Relaxed structures from a DFT study of interstitial H at the C core of the basal 30° Shockley partial in SiC (P63mc)

They can include metastable forms and reference structures, such as a clean host or a free molecule. Learned potentials proposed many of the starting structures, and made any amorphous part.

The defect in the dipole's cell (C448HSi448, charge -3), relaxed in r2SCAN:
897
Lattice="19.1785 -20.1684 -0.681 18.2296 20.1684 0.7312 0 0 12.3107" pbc="T T T"
Si 20.817 -2.201 0.132
C 15.419 -0.334 0.063
Si 11.811 0.249 0.055
C 17.263 -17.958 0.191
Si 20.829 -17.334 0.194
C 20.898 -5.355 0.241
Si 19.104 -4.73 0.228
C 19.055 -2.835 0.156
C 24.431 -2.802 0.184
Si 15.491 -2.221 0.18
Si 26.207 -2.139 0.196
C 15.549 -15.436 0.288
C 20.882 -15.441 0.25
Si 19.11 -14.812 0.262
C 19.14 -12.914 0.296
C 24.498 -12.925 0.317
Si 15.585 -12.291 0.329
Si 20.924 -12.293 0.295
C 15.592 -10.407 0.326
C 20.931 -10.398 0.304
Si 17.368 -9.774 0.304
Si 22.713 -9.765 0.325
C 17.363 -7.882 0.283
C 22.706 -7.862 0.317
Si 15.581 -7.262 0.298
Si 20.917 -7.246 0.284
C 15.566 -5.38 0.268
Si 13.782 -4.756 0.305
Si 24.472 -4.698 0.278
C 13.752 -2.871 0.256
C 13.805 -12.906 0.37
C 10.256 -10.395 0.431
C 26.286 -10.405 0.385
Si 12.036 -9.775 0.377
C 12.033 -7.898 0.356
Si 10.252 -7.283 0.415
Si 26.283 -7.215 0.392
C 10.249 -5.423 0.421
C 26.279 -5.302 0.358
Si 10.246 -2.308 0.431
C 10.23 -0.506 0.386
Si 28.069 -9.773 0.45
C 28.065 -7.858 0.476
Si 8.48 -4.779 0.509
Si 29.893 -4.701 0.542
C 31.67 -5.354 0.596
C 8.477 -2.915 0.567
C 29.936 -2.804 0.602
C 3.211 -2.845 0.665
Si 4.996 -2.216 0.652
Si 31.75 -2.192 0.689
C 5.051 -0.325 0.739
Si 8.643 0.239 0.749
C 31.875 -0.3 0.836
Si 3.313 0.313 0.769
Si 35.414 0.323 0.837
Si 30.14 0.345 0.91
C 3.415 2.204 0.873
Si 7.042 2.786 0.947
C 8.823 2.129 1.013
C 30.198 2.24 1.026
Si 33.735 2.844 0.962
C 7.081 4.69 0.999
Si 5.299 5.335 0.967
Si 7.11 7.854 1.043
Si 28.479 2.97 1.143
Si 10.694 5.286 1.12
Si 32.017 5.371 1.073
C 10.689 7.21 1.123
C 12.501 4.685 1.247
C 28.488 4.825 1.166
Si 26.709 5.418 1.244
C 26.707 7.295 1.235
Si 12.47 7.846 1.204
Si 28.488 7.903 1.177
C 12.463 9.751 1.214
Si 24.926 10.401 1.231
C 24.927 12.279 1.227
Si 12.47 12.92 1.247
C 24.997 2.251 1.317
Si 12.525 2.779 1.332
C 23.18 4.751 1.323
Si 16.073 5.344 1.324
Si 21.403 5.371 1.343
C 16.051 7.243 1.281
C 21.383 7.263 1.31
Si 17.825 7.873 1.303
Si 23.153 7.896 1.286
C 17.816 9.763 1.292
C 23.148 9.775 1.268
Si 14.246 10.386 1.26
Si 19.595 10.398 1.293
C 14.251 12.288 1.281
C 19.601 12.29 1.301
Si 17.826 12.914 1.309
Si 23.159 12.912 1.272
C 17.849 14.802 1.34
C 23.171 14.791 1.303
Si 16.078 15.437 1.338
Si 21.41 15.434 1.338
Si 25.074 0.351 1.437
C 14.354 2.188 1.409
C 19.708 2.214 1.426
Si 17.916 2.833 1.423
Si 23.223 2.864 1.372
C 17.865 4.724 1.356
C 16.126 17.331 1.399
Si 17.917 17.965 1.417
C 23.344 -0.299 1.526
Si 19.805 0.318 1.533
C 17.991 19.858 1.496
C 12.771 -0.357 1.638
C 18.06 -0.322 1.572
Si 14.489 0.288 1.575
C 19.923 -17.959 1.719
Si 18.161 -17.33 1.738
C 16.395 -2.847 1.727
C 21.732 -2.824 1.693
Si 18.146 -2.211 1.682
Si 23.501 -2.183 1.688
C 18.212 -15.439 1.795
Si 16.444 -14.809 1.827
Si 21.787 -14.816 1.799
C 21.816 -12.914 1.833
Si 18.251 -12.292 1.84
C 18.259 -10.403 1.842
Si 20.037 -9.77 1.84
C 14.701 -7.892 1.846
C 20.03 -7.873 1.825
Si 18.245 -7.254 1.816
C 18.226 -5.367 1.779
C 23.582 -5.336 1.819
Si 16.437 -4.739 1.79
Si 21.781 -4.72 1.774
C 27.204 -2.724 1.816
Si 12.841 -2.24 1.79
C 16.47 -12.914 1.861
Si 12.924 -12.277 1.919
Si 23.605 -12.298 1.854
C 12.927 -10.401 1.909
C 23.608 -10.397 1.87
Si 14.704 -9.776 1.869
Si 25.392 -9.764 1.914
C 25.387 -7.85 1.92
Si 12.921 -7.276 1.882
Si 23.596 -7.233 1.861
C 12.915 -5.409 1.863
Si 11.137 -4.792 1.943
Si 27.189 -4.657 1.903
C 11.125 -2.943 1.948
Si 9.364 -9.772 1.978
C 9.361 -7.899 1.965
Si 7.589 -7.272 2.027
Si 28.964 -7.228 2.033
C 28.973 -5.321 2.05
C 7.592 -5.405 2.053
Si 5.835 -4.747 2.11
Si 7.635 -2.238 2.135
Si 29.05 -2.16 2.143
Si 32.578 -4.725 2.159
C 5.853 -2.863 2.17
C 32.627 -2.828 2.226
Si 2.346 -2.206 2.218
C 7.671 -0.355 2.241
Si 34.427 -2.201 2.265
C 2.412 -0.313 2.295
Si 0.662 0.32 2.316
Si 5.959 0.293 2.293
Si 27.634 0.549 2.347
C 34.512 -0.308 2.364
Si 32.757 0.331 2.402
Si 4.333 2.824 2.432
C 29.27 -0.295 2.455
C 6.099 2.185 2.45
C 32.839 2.217 2.496
C 4.385 4.719 2.489
Si 9.786 2.712 2.616
Si 31.09 2.86 2.567
C 9.791 4.646 2.627
C 31.122 4.748 2.618
Si 8.001 5.301 2.561
C 8.006 7.221 2.587
C 27.617 2.367 2.707
Si 29.37 5.415 2.698
C 29.376 7.292 2.708
Si 9.791 7.842 2.653
C 9.785 9.753 2.679
Si 11.567 10.388 2.744
Si 25.851 2.917 2.827
C 25.825 4.789 2.8
Si 13.389 5.32 2.794
Si 24.053 5.395 2.846
C 13.374 7.228 2.758
C 18.72 7.253 2.849
C 24.042 7.28 2.823
Si 15.151 7.86 2.808
Si 20.492 7.883 2.846
Si 25.818 7.903 2.78
C 15.142 9.756 2.805
C 20.485 9.769 2.831
C 25.814 9.775 2.762
Si 16.923 10.392 2.828
Si 22.262 10.404 2.812
C 11.567 12.297 2.771
C 16.929 12.288 2.842
C 22.266 12.29 2.814
Si 15.15 12.913 2.83
Si 20.495 12.916 2.841
C 11.627 2.154 2.864
C 22.357 2.229 2.93
Si 15.233 2.815 2.942
C 15.19 4.711 2.864
C 20.527 4.735 2.893
Si 18.743 5.358 2.888
C 15.174 14.804 2.861
C 20.513 14.8 2.872
Si 18.748 15.436 2.889
C 18.789 17.328 2.946
C 26.053 -0.249 2.991
Si 22.447 0.334 3.045
C 17.041 2.204 2.972
Si 20.576 2.846 2.951
C 15.409 -0.334 3.136
C 20.704 -0.313 3.09
Si 11.791 0.248 3.134
Si 17.147 0.307 3.092
C 19.054 -2.836 3.235
Si 20.814 -2.201 3.211
C 17.263 -17.957 3.268
Si 20.828 -17.334 3.272
C 20.882 -15.441 3.328
Si 19.11 -14.812 3.34
C 15.564 -5.379 3.345
C 20.897 -5.355 3.32
Si 19.103 -4.73 3.306
C 13.745 -2.868 3.331
C 24.448 -2.789 3.261
Si 15.487 -2.221 3.256
Si 26.235 -2.119 3.28
C 15.549 -15.435 3.365
C 13.806 -12.906 3.447
C 19.14 -12.914 3.374
C 24.498 -12.925 3.395
Si 15.585 -12.291 3.407
Si 20.924 -12.293 3.373
C 15.592 -10.406 3.404
C 20.931 -10.399 3.382
Si 17.368 -9.773 3.381
Si 22.712 -9.766 3.402
C 12.032 -7.896 3.434
C 17.362 -7.881 3.361
C 22.705 -7.863 3.395
Si 15.58 -7.261 3.375
Si 20.917 -7.246 3.362
C 26.282 -5.302 3.434
Si 13.779 -4.754 3.381
Si 24.478 -4.692 3.355
C 10.255 -10.393 3.508
C 26.286 -10.405 3.462
Si 12.036 -9.774 3.455
Si 28.069 -9.773 3.528
Si 10.251 -7.281 3.492
Si 26.284 -7.215 3.468
C 10.249 -5.419 3.497
Si 10.239 -2.274 3.496
C 10.224 -0.489 3.458
C 28.065 -7.858 3.553
Si 8.48 -4.775 3.585
Si 29.891 -4.703 3.625
C 8.476 -2.911 3.641
C 31.669 -5.354 3.674
C 3.211 -2.845 3.743
C 29.932 -2.807 3.692
Si 4.995 -2.217 3.729
Si 31.745 -2.188 3.774
C 5.052 -0.325 3.817
Si 8.651 0.24 3.791
Si 3.313 0.313 3.848
C 31.855 -0.297 3.933
Si 35.416 0.323 3.914
Si 30.1 0.353 4.005
C 3.415 2.204 3.95
Si 7.041 2.788 4.022
Si 33.736 2.845 4.038
Si 5.299 5.336 4.044
C 8.819 2.133 4.086
C 30.201 2.239 4.11
C 7.08 4.691 4.077
Si 7.11 7.854 4.12
Si 28.474 2.927 4.231
C 28.483 4.801 4.247
Si 10.694 5.287 4.197
Si 32.018 5.371 4.15
C 10.689 7.21 4.201
C 12.5 4.685 4.325
Si 26.712 5.413 4.321
C 26.708 7.292 4.313
Si 12.47 7.846 4.281
Si 28.487 7.905 4.254
C 12.463 9.751 4.292
C 23.148 9.775 4.345
Si 14.246 10.386 4.338
Si 24.926 10.401 4.308
C 24.927 12.279 4.304
Si 12.47 12.92 4.325
Si 23.159 12.912 4.35
C 24.996 2.26 4.391
Si 12.524 2.779 4.406
Si 23.224 2.865 4.447
C 17.865 4.724 4.433
C 23.18 4.752 4.4
Si 16.072 5.343 4.401
Si 21.403 5.371 4.42
C 16.051 7.243 4.359
C 21.383 7.263 4.387
Si 17.825 7.873 4.381
Si 23.153 7.896 4.363
C 17.816 9.763 4.37
Si 19.595 10.398 4.371
C 14.251 12.288 4.358
C 19.601 12.29 4.379
Si 17.826 12.914 4.386
C 17.849 14.802 4.418
C 23.171 14.791 4.38
Si 16.079 15.437 4.416
Si 21.409 15.433 4.416
Si 25.112 0.368 4.498
C 14.353 2.188 4.487
C 19.707 2.214 4.504
Si 17.915 2.832 4.501
C 16.126 17.331 4.476
Si 17.918 17.965 4.495
C 18.056 -0.322 4.649
C 23.363 -0.29 4.586
Si 19.801 0.318 4.611
C 17.993 19.858 4.573
C 12.771 -0.36 4.712
Si 14.489 0.288 4.654
C 19.923 -17.959 4.797
Si 18.161 -17.33 4.816
C 16.392 -2.847 4.804
C 21.735 -2.822 4.768
Si 18.144 -2.211 4.759
Si 23.505 -2.175 4.761
C 18.211 -15.44 4.873
Si 16.444 -14.809 4.905
Si 21.787 -14.816 4.877
C 16.47 -12.914 4.939
C 21.816 -12.914 4.911
Si 18.251 -12.292 4.917
Si 23.605 -12.298 4.932
C 18.259 -10.403 4.919
C 23.608 -10.397 4.948
Si 14.704 -9.775 4.946
Si 20.037 -9.77 4.917
C 14.7 -7.89 4.924
C 20.03 -7.873 4.902
Si 18.245 -7.253 4.894
Si 23.597 -7.233 4.937
C 12.912 -5.404 4.941
C 18.225 -5.366 4.856
C 23.583 -5.336 4.893
Si 16.436 -4.738 4.867
Si 21.783 -4.718 4.851
C 27.196 -2.734 4.897
Si 12.841 -2.241 4.867
Si 12.925 -12.276 4.996
C 12.927 -10.4 4.987
Si 25.393 -9.764 4.992
C 9.362 -7.898 5.043
C 25.387 -7.849 4.997
Si 12.919 -7.273 4.96
Si 11.133 -4.787 5.018
Si 27.187 -4.66 4.981
C 11.116 -2.931 5.021
Si 9.365 -9.771 5.056
Si 7.589 -7.272 5.104
Si 28.963 -7.229 5.111
C 7.592 -5.405 5.129
C 28.971 -5.325 5.128
Si 5.835 -4.747 5.187
Si 32.58 -4.726 5.236
C 5.853 -2.862 5.248
Si 7.634 -2.243 5.205
Si 29.02 -2.148 5.222
C 32.632 -2.831 5.302
Si 2.347 -2.206 5.296
Si 34.43 -2.201 5.342
C 7.681 -0.355 5.302
C 2.413 -0.313 5.374
C 34.521 -0.308 5.439
Si 0.661 0.32 5.394
Si 5.963 0.293 5.367
C 29.157 -0.265 5.516
Si 32.77 0.332 5.47
C 6.101 2.185 5.527
Si 4.333 2.824 5.51
C 32.843 2.219 5.573
Si 31.094 2.863 5.642
C 4.385 4.719 5.567
Si 7.999 5.302 5.638
Si 9.78 2.718 5.688
C 9.791 4.647 5.704
C 31.124 4.75 5.694
C 8.006 7.221 5.665
Si 9.791 7.842 5.731
C 27.588 2.371 5.78
Si 29.371 5.417 5.766
C 13.374 7.228 5.836
C 29.377 7.294 5.782
C 9.785 9.753 5.757
C 25.814 9.776 5.839
Si 11.567 10.387 5.822
C 11.567 12.297 5.848
C 11.622 2.148 5.939
Si 25.836 2.928 5.901
C 15.19 4.711 5.941
C 25.819 4.796 5.88
Si 13.389 5.319 5.872
Si 24.05 5.399 5.924
C 18.72 7.253 5.927
C 24.04 7.282 5.901
Si 15.151 7.86 5.886
Si 20.492 7.883 5.924
Si 25.817 7.903 5.857
C 15.142 9.756 5.883
C 20.485 9.769 5.908
Si 16.923 10.391 5.906
Si 22.262 10.403 5.889
C 16.929 12.288 5.92
C 22.266 12.29 5.892
Si 15.151 12.912 5.907
Si 20.495 12.916 5.919
C 15.176 14.803 5.939
C 25.946 -0.288 6.046
C 17.04 2.205 6.05
C 22.361 2.229 6.007
Si 15.233 2.815 6.02
Si 20.578 2.845 6.028
C 20.527 4.734 5.97
Si 18.743 5.357 5.965
C 20.514 14.8 5.95
Si 18.748 15.436 5.966
C 18.789 17.329 6.024
Si 22.458 0.334 6.114
Si 27.588 0.553 6.143
C 15.41 -0.333 6.214
C 20.711 -0.313 6.164
Si 11.817 0.253 6.201
Si 17.147 0.307 6.17
C 17.263 -17.958 6.346
Si 20.83 -17.334 6.349
C 19.055 -2.836 6.311
C 24.431 -2.802 6.34
Si 15.486 -2.221 6.334
Si 20.817 -2.201 6.287
C 15.549 -15.436 6.444
C 20.883 -15.441 6.406
Si 19.11 -14.812 6.417
C 17.362 -7.881 6.439
Si 20.917 -7.246 6.439
C 15.563 -5.378 6.422
C 20.898 -5.355 6.397
Si 19.104 -4.73 6.383
Si 24.472 -4.698 6.433
C 13.744 -2.867 6.409
Si 26.207 -2.139 6.352
C 13.805 -12.906 6.525
C 19.14 -12.914 6.452
C 24.498 -12.925 6.473
Si 15.585 -12.291 6.485
Si 20.924 -12.293 6.451
C 15.592 -10.406 6.481
C 20.931 -10.398 6.459
C 26.286 -10.405 6.54
Si 12.036 -9.774 6.532
Si 17.367 -9.773 6.459
Si 22.713 -9.765 6.48
C 12.032 -7.896 6.511
C 22.705 -7.862 6.473
Si 15.58 -7.26 6.453
Si 26.283 -7.215 6.547
C 26.279 -5.302 6.513
Si 13.778 -4.753 6.46
C 10.256 -10.394 6.586
Si 28.069 -9.773 6.606
C 28.065 -7.858 6.631
Si 10.252 -7.28 6.57
C 10.248 -5.417 6.576
Si 10.241 -2.331 6.581
Si 8.476 -4.781 6.663
Si 29.893 -4.701 6.697
C 8.472 -2.915 6.717
C 10.23 -0.501 6.696
C 31.67 -5.354 6.751
C 3.214 -2.845 6.821
C 29.936 -2.804 6.757
Si 4.999 -2.216 6.808
Si 31.75 -2.192 6.844
C 5.06 -0.324 6.895
Si 3.318 0.313 6.926
Si 8.585 0.251 6.852
C 31.875 -0.3 6.991
Si 35.414 0.323 6.993
C 3.417 2.204 7.028
Si 30.14 0.345 7.066
Si 7.037 2.792 7.101
Si 33.735 2.844 7.117
Si 5.298 5.336 7.122
C 8.816 2.13 7.158
C 30.198 2.241 7.182
C 7.08 4.692 7.154
Si 32.017 5.371 7.228
Si 7.11 7.854 7.198
Si 28.479 2.97 7.299
C 28.488 4.825 7.321
Si 10.694 5.285 7.275
C 10.689 7.208 7.279
Si 28.488 7.903 7.332
C 12.499 4.682 7.402
Si 26.709 5.418 7.399
C 16.051 7.243 7.436
C 26.707 7.295 7.391
Si 12.47 7.846 7.359
Si 23.153 7.897 7.442
C 12.463 9.75 7.37
C 17.816 9.763 7.447
C 23.148 9.775 7.424
Si 14.246 10.386 7.415
Si 19.595 10.398 7.449
Si 24.927 10.401 7.386
C 14.251 12.288 7.436
C 24.927 12.28 7.382
Si 12.47 12.92 7.402
Si 23.159 12.913 7.427
C 24.997 2.251 7.472
Si 12.524 2.776 7.489
Si 23.223 2.864 7.528
C 17.865 4.724 7.511
C 23.181 4.752 7.479
Si 16.072 5.343 7.478
Si 21.403 5.371 7.498
C 21.383 7.263 7.465
Si 17.825 7.873 7.458
C 19.601 12.291 7.457
Si 17.826 12.914 7.464
C 17.849 14.802 7.496
C 23.172 14.792 7.458
Si 16.078 15.437 7.494
Si 21.41 15.434 7.494
Si 25.074 0.351 7.592
C 14.353 2.188 7.565
C 19.708 2.214 7.581
Si 17.915 2.832 7.578
C 16.126 17.331 7.555
Si 17.917 17.965 7.573
C 18.059 -0.323 7.724
C 23.344 -0.299 7.681
Si 14.489 0.287 7.733
Si 19.804 0.318 7.687
C 17.992 19.858 7.652
C 21.732 -2.824 7.848
Si 18.145 -2.211 7.836
Si 23.5 -2.183 7.843
H 10.37 -0.456 7.803
C 12.768 -0.353 7.801
C 19.924 -17.959 7.875
Si 18.162 -17.33 7.894
C 18.225 -5.366 7.933
Si 16.436 -4.738 7.944
Si 21.781 -4.72 7.929
C 16.392 -2.847 7.88
Si 12.841 -2.24 7.948
C 18.212 -15.44 7.95
Si 16.444 -14.809 7.982
Si 21.788 -14.817 7.955
C 16.471 -12.914 8.016
C 21.816 -12.915 7.988
Si 18.251 -12.293 7.995
Si 23.605 -12.298 8.01
C 18.259 -10.403 7.997
C 23.608 -10.397 8.026
Si 14.704 -9.775 8.024
Si 20.037 -9.77 7.995
C 14.7 -7.891 8.002
C 20.03 -7.873 7.98
Si 12.92 -7.274 8.038
Si 18.245 -7.253 7.971
Si 23.596 -7.233 8.016
C 12.913 -5.406 8.019
C 23.582 -5.336 7.974
C 27.204 -2.724 7.971
Si 12.924 -12.277 8.074
C 12.927 -10.4 8.064
Si 9.365 -9.771 8.133
Si 25.392 -9.764 8.07
C 9.362 -7.898 8.12
C 25.387 -7.85 8.075
Si 11.135 -4.789 8.103
Si 27.189 -4.657 8.058
C 11.118 -2.936 8.11
Si 7.589 -7.271 8.183
Si 28.964 -7.228 8.188
C 7.593 -5.403 8.21
C 28.973 -5.321 8.205
Si 5.836 -4.746 8.267
Si 32.578 -4.725 8.314
C 5.857 -2.862 8.327
Si 7.64 -2.238 8.293
Si 29.05 -2.16 8.298
C 32.627 -2.828 8.382
Si 2.348 -2.206 8.374
Si 34.427 -2.201 8.421
C 7.694 -0.352 8.396
C 2.416 -0.313 8.451
C 34.512 -0.308 8.52
Si 0.663 0.32 8.471
Si 5.972 0.292 8.453
Si 27.634 0.549 8.503
C 29.27 -0.295 8.61
Si 32.757 0.331 8.557
C 6.102 2.184 8.606
Si 4.334 2.823 8.588
C 4.386 4.718 8.645
C 32.839 2.217 8.651
Si 31.09 2.86 8.723
Si 8 5.301 8.717
C 8.006 7.22 8.742
Si 9.783 2.71 8.775
C 9.791 4.643 8.781
C 31.122 4.748 8.773
Si 9.791 7.841 8.809
C 9.785 9.752 8.834
C 27.617 2.367 8.862
Si 13.389 5.319 8.949
Si 29.37 5.415 8.853
C 13.374 7.227 8.913
C 29.376 7.292 8.863
Si 25.818 7.904 8.936
C 25.814 9.776 8.917
Si 11.567 10.387 8.899
C 11.567 12.297 8.926
C 11.628 2.15 9.025
Si 25.851 2.917 8.982
C 15.19 4.711 9.019
C 20.527 4.735 9.048
C 25.825 4.789 8.956
Si 18.743 5.358 9.043
Si 24.053 5.395 9.002
C 18.72 7.253 9.004
C 24.042 7.28 8.978
Si 15.151 7.86 8.963
Si 20.492 7.883 9.002
C 15.142 9.756 8.96
C 20.485 9.769 8.986
Si 16.923 10.392 8.984
Si 22.262 10.404 8.967
C 16.929 12.288 8.998
C 22.266 12.29 8.969
Si 15.15 12.913 8.985
Si 20.495 12.916 8.996
C 15.174 14.804 9.017
C 20.514 14.801 9.028
Si 18.748 15.436 9.044
C 26.053 -0.249 9.147
C 17.042 2.205 9.127
C 22.357 2.229 9.085
Si 15.234 2.815 9.098
Si 20.576 2.846 9.106
C 18.79 17.329 9.101
C 20.704 -0.313 9.244
Si 17.151 0.307 9.246
Si 22.447 0.334 9.2
C 15.415 -0.334 9.29
Si 11.828 0.253 9.345
C 17.263 -17.958 9.423
Si 20.83 -17.334 9.427
C 19.053 -2.836 9.389
C 24.448 -2.789 9.416
Si 15.489 -2.222 9.412
Si 20.814 -2.201 9.365
Si 26.235 -2.119 9.436
C 15.55 -15.435 9.521
C 20.883 -15.441 9.483
Si 19.11 -14.813 9.495
C 19.14 -12.914 9.529
Si 20.924 -12.293 9.528
C 20.931 -10.399 9.537
Si 17.368 -9.774 9.536
C 17.363 -7.881 9.516
Si 15.581 -7.261 9.531
Si 20.917 -7.246 9.517
C 15.565 -5.379 9.5
C 20.897 -5.355 9.475
Si 13.78 -4.755 9.537
Si 19.103 -4.73 9.461
Si 24.478 -4.692 9.51
C 13.747 -2.869 9.487
C 13.806 -12.906 9.602
C 24.498 -12.925 9.55
Si 15.585 -12.291 9.562
C 15.592 -10.407 9.558
C 26.286 -10.405 9.618
Si 12.036 -9.775 9.61
Si 22.712 -9.766 9.558
C 12.033 -7.897 9.589
C 22.705 -7.864 9.551
Si 10.252 -7.282 9.648
Si 26.284 -7.215 9.623
C 26.282 -5.302 9.589
C 10.255 -10.393 9.663
Si 28.069 -9.773 9.683
C 28.065 -7.858 9.708
C 10.249 -5.421 9.655
Si 8.482 -4.775 9.744
Si 10.248 -2.288 9.693
C 10.253 -0.492 9.71
C 31.669 -5.354 9.829
Si 29.891 -4.703 9.78
C 8.48 -2.908 9.803
C 29.932 -2.807 9.847
C 3.213 -2.845 9.899
Si 4.999 -2.216 9.887
Si 31.745 -2.188 9.929
C 5.06 -0.325 9.974
Si 8.658 0.238 9.982
Si 3.318 0.313 10.003
C 31.855 -0.297 10.088
Si 35.416 0.323 10.069
C 3.417 2.204 10.106
Si 30.1 0.353 10.161
C 8.82 2.132 10.247
Si 7.042 2.786 10.181
Si 33.736 2.845 10.194
C 7.081 4.69 10.232
Si 5.299 5.335 10.2
C 30.201 2.239 10.266
Si 32.018 5.371 10.306
Si 7.11 7.854 10.276
Si 28.473 2.927 10.386
C 28.483 4.801 10.402
Si 10.694 5.284 10.353
C 10.689 7.208 10.356
Si 12.47 7.845 10.436
Si 28.487 7.905 10.409
C 12.463 9.75 10.447
C 24.996 2.26 10.546
C 12.501 4.686 10.481
Si 26.712 5.413 10.477
C 16.051 7.243 10.514
C 21.383 7.263 10.543
C 26.708 7.292 10.468
Si 17.825 7.873 10.536
Si 23.153 7.896 10.519
C 17.816 9.763 10.525
C 23.148 9.775 10.501
Si 14.246 10.386 10.493
Si 19.595 10.398 10.526
Si 24.926 10.402 10.464
C 14.25 12.288 10.514
C 19.601 12.29 10.534
C 24.927 12.28 10.46
Si 12.47 12.919 10.48
Si 17.826 12.914 10.542
Si 23.159 12.913 10.505
C 23.172 14.792 10.536
C 14.357 2.188 10.643
Si 12.527 2.783 10.567
Si 23.223 2.865 10.602
C 17.865 4.724 10.589
C 23.18 4.752 10.556
Si 16.072 5.343 10.556
Si 21.403 5.371 10.575
C 17.849 14.802 10.573
Si 16.079 15.437 10.571
Si 21.41 15.434 10.572
C 16.127 17.331 10.631
Si 17.918 17.965 10.65
C 23.363 -0.29 10.742
Si 25.112 0.368 10.653
C 19.708 2.214 10.659
Si 17.916 2.832 10.656
C 17.993 19.858 10.727
C 18.058 -0.322 10.804
Si 14.508 0.288 10.814
Si 19.803 0.318 10.766
C 21.735 -2.822 10.923
Si 18.146 -2.211 10.915
Si 23.505 -2.175 10.916
C 12.8 -0.363 10.888
C 19.923 -17.959 10.952
Si 18.161 -17.33 10.971
C 18.211 -15.44 11.028
Si 21.788 -14.816 11.033
Si 18.245 -7.254 11.049
C 18.226 -5.367 11.012
C 23.583 -5.336 11.048
Si 16.437 -4.739 11.023
Si 21.783 -4.718 11.006
C 16.394 -2.847 10.959
Si 12.85 -2.247 11.03
Si 16.444 -14.809 11.06
C 16.47 -12.914 11.094
C 21.816 -12.915 11.066
Si 18.251 -12.293 11.073
Si 23.605 -12.298 11.087
C 12.928 -10.401 11.142
C 18.259 -10.403 11.075
C 23.608 -10.397 11.103
Si 14.705 -9.777 11.102
Si 20.037 -9.77 11.073
Si 25.393 -9.764 11.147
C 14.702 -7.893 11.079
C 20.03 -7.873 11.058
Si 12.922 -7.277 11.116
Si 23.597 -7.233 11.092
C 12.918 -5.411 11.097
Si 27.187 -4.66 11.137
C 27.196 -2.734 11.052
Si 12.925 -12.277 11.151
Si 9.364 -9.772 11.211
C 9.362 -7.899 11.198
C 25.387 -7.849 11.152
Si 11.14 -4.798 11.179
C 11.133 -2.952 11.19
Si 7.589 -7.272 11.26
Si 28.963 -7.229 11.266
C 7.593 -5.404 11.286
C 28.971 -5.325 11.284
Si 5.836 -4.746 11.344
Si 32.58 -4.726 11.391
C 5.855 -2.862 11.405
Si 7.637 -2.236 11.372
Si 29.02 -2.148 11.377
C 32.632 -2.832 11.457
Si 2.347 -2.206 11.451
Si 34.43 -2.201 11.497
C 7.685 -0.353 11.483
C 2.413 -0.313 11.527
Si 0.661 0.32 11.548
Si 5.968 0.293 11.532
C 34.521 -0.308 11.594
Si 32.77 0.332 11.625
C 29.157 -0.265 11.671
C 6.101 2.185 11.684
C 32.843 2.219 11.728
Si 4.334 2.823 11.666
C 4.385 4.718 11.722
Si 31.094 2.862 11.797
C 31.124 4.75 11.849
Si 8.001 5.3 11.794
C 8.006 7.22 11.82
C 27.588 2.371 11.935
Si 9.784 2.712 11.85
C 9.792 4.645 11.861
Si 29.371 5.417 11.922
C 29.377 7.294 11.937
Si 9.791 7.841 11.886
C 9.785 9.753 11.912
C 25.819 4.796 12.035
Si 13.389 5.321 12.028
C 13.374 7.229 11.991
Si 15.151 7.861 12.041
Si 25.817 7.903 12.012
C 15.142 9.756 12.038
C 25.814 9.775 11.994
Si 11.567 10.387 11.977
Si 22.262 10.403 12.045
C 11.567 12.297 12.004
C 22.266 12.29 12.047
C 11.628 2.15 12.097
Si 25.836 2.928 12.057
C 15.191 4.712 12.097
C 20.527 4.734 12.126
Si 18.743 5.357 12.121
Si 24.05 5.399 12.079
C 18.72 7.253 12.082
C 24.04 7.282 12.056
Si 20.492 7.883 12.079
C 20.485 9.769 12.064
Si 16.923 10.392 12.061
C 16.929 12.288 12.075
Si 15.151 12.912 12.063
Si 20.495 12.916 12.074
C 15.176 14.803 12.094
C 20.514 14.8 12.105
Si 18.748 15.436 12.122
C 25.946 -0.288 12.201
C 17.042 2.205 12.205
C 22.361 2.229 12.163
Si 15.235 2.816 12.176
Si 20.578 2.845 12.184
C 18.789 17.329 12.179
C 20.711 -0.313 12.32
Si 17.153 0.308 12.327
Si 22.458 0.334 12.269
Si 27.588 0.553 12.299
